Relaxed crystal structures

UO2F2 (R-3m), relaxed in r2SCAN+D4:
{"group": "R-3m", "cell": {"a": 4.214, "c": 15.418}, "sites": [["U", "3a", 0, 0, 0], ["O", "6c", 0, 0, 0.1133], ["F", "6c", 0, 0, 0.335]]}

Bi2O2Te (I4/mmm), relaxed in r2SCAN+D4:
{"group": "I4/mmm", "cell": {"a": 3.977, "c": 12.71}, "sites": [["Bi", "4e", 0, 0, 0.3464], ["O", "4d", 0, 0.5, 0.25], ["Te", "2a", 0, 0, 0]]}

ThOTe (P4/nmm), relaxed in r2SCAN+D4:
{"group": "P4/nmm", "origin": 2, "cell": {"a": 4.127, "c": 7.69}, "sites": [["Th", "2c", 0.25, 0.25, 0.1667], ["O", "2a", 0.75, 0.25, 0], ["Te", "2c", 0.25, 0.25, 0.6394]]}

PtOF2 (C2/m), relaxed in r2SCAN+D4:
{"group": "C2/m", "cell": {"a": 10.247, "b": 3.19, "c": 6.255, "beta": 108.05}, "sites": [["Pt", "2a", 0, 0, 0], ["Pt", "2d", 0, 0.5, 0.5], ["O", "4i", 0.4652, 0, 0.1699], ["F", "4i", 0.191, 0, 0.1699], ["F", "4i", 0.1254, 0, 0.5503]]}

PtOF2 (P21/m), relaxed in r2SCAN+D4:
{"group": "P2_1/m", "cell": {"a": 4.6, "b": 3.097, "c": 7.178, "beta": 80.25}, "sites": [["Pt", "2e", 0.1567, 0.25, 0.8262], ["O", "2e", 0.7653, 0.25, 0.0133], ["F", "2e", 0.5378, 0.25, 0.6736], ["F", "2e", 0.0601, 0.75, 0.6673]]}

Cu3(TeO3)2F2 (C2/m), relaxed in r2SCAN+D4:
{"group": "C2/m", "cell": {"a": 11.053, "b": 5.634, "c": 6.983, "beta": 125.72}, "sites": [["Cu", "2a", 0, 0, 0], ["Cu", "4e", 0.25, 0.25, 0], ["Te", "4i", 0.3946, 0, 0.6419], ["O", "4i", 0.3898, 0, 0.1811], ["O", "8j", 0.1355, 0.2448, 0.2183], ["F", "4i", 0.1171, 0, 0.7932]]}

PtOF2 (Cmc21), relaxed in r2SCAN+D4:
{"group": "Cmc2_1", "cell": {"a": 3.11, "b": 13.278, "c": 4.615}, "sites": [["Pt", "4a", 0, 0.169, 0], ["O", "4a", 0, 0.2511, 0.3676], ["F", "4a", 0, 0.0794, 0.6776], ["F", "4a", 0, 0.4098, 0.6616]]}

Pt3O4F4 (C2/m), relaxed in r2SCAN+D4:
{"group": "C2/m", "cell": {"a": 10.316, "b": 3.103, "c": 9.567, "beta": 117.78}, "sites": [["Pt", "4i", 0.2658, 0, 0.1476], ["Pt", "2c", 0, 0, 0.5], ["O", "4i", 0.8586, 0, 0.0961], ["O", "4i", 0.3733, 0, 0.3822], ["F", "4i", 0.6553, 0, 0.1774], ["F", "4i", 0.0939, 0, 0.3669]]}

AsO2F (P-1), relaxed in r2SCAN+D4:
{"group": "P-1", "cell": {"a": 6.059, "b": 6.067, "c": 5.945, "alpha": 94.48, "beta": 102.52, "gamma": 90.04}, "sites": [["As", "2i", 0.7851, 0.7635, 0.1716], ["As", "2i", 0.2494, 0.7498, -0.0008], ["O", "2i", 0.0795, 0.8358, 0.178], ["O", "2i", 0.7144, 0.0567, 0.1796], ["O", "2i", 0.4939, 0.6925, 0.1819], ["O", "2i", 0.8592, 0.4715, 0.1808], ["F", "2i", 0.8486, 0.7863, 0.4653], ["F", "2i", 0.719, 0.7391, 0.8704]]}

As4O9F2 (I4/m), relaxed in r2SCAN+D4:
{"group": "I4/m", "cell": {"a": 6.057, "c": 10.94}, "sites": [["As", "4d", 0, 0.5, 0.25], ["As", "4e", 0, 0, 0.1563], ["O", "2a", 0, 0, 0], ["O", "16i", 0.0743, 0.2937, 0.1545], ["F", "4e", 0, 0, 0.3166]]}

AsTeO4F (P4/n), relaxed in r2SCAN+D4:
{"group": "P4/n", "origin": 2, "cell": {"a": 6.423, "c": 4.89}, "sites": [["As", "2a", 0.25, 0.75, 0], ["Te", "2c", 0.25, 0.25, 0.262], ["F", "2c", 0.25, 0.25, 0.8748], ["O", "8g", 0.5577, 0.3317, 0.2103]]}

As4O9F2 (I4/m), relaxed in r2SCAN+rVV10:
{"group": "I4/m", "cell": {"a": 6.051, "c": 10.942}, "sites": [["As", "4d", 0, 0.5, 0.25], ["As", "4e", 0, 0, 0.1563], ["O", "2a", 0, 0, 0], ["O", "16i", 0.0755, 0.2938, 0.1544], ["F", "4e", 0, 0, 0.3166]]}

AsOF3 (R3m), relaxed in r2SCAN+D4:
{"group": "R3m", "cell": {"a": 6.88, "c": 14.728}, "sites": [["As", "9b", 0.1527, 0.8473, 0], ["O", "9b", 0.8665, 0.1335, 0.021], ["F", "9b", 0.4577, 0.5423, 0.974], ["F", "9b", 0.2054, 0.7946, 0.1063], ["F", "9b", 0.1402, 0.8598, 0.8852]]}
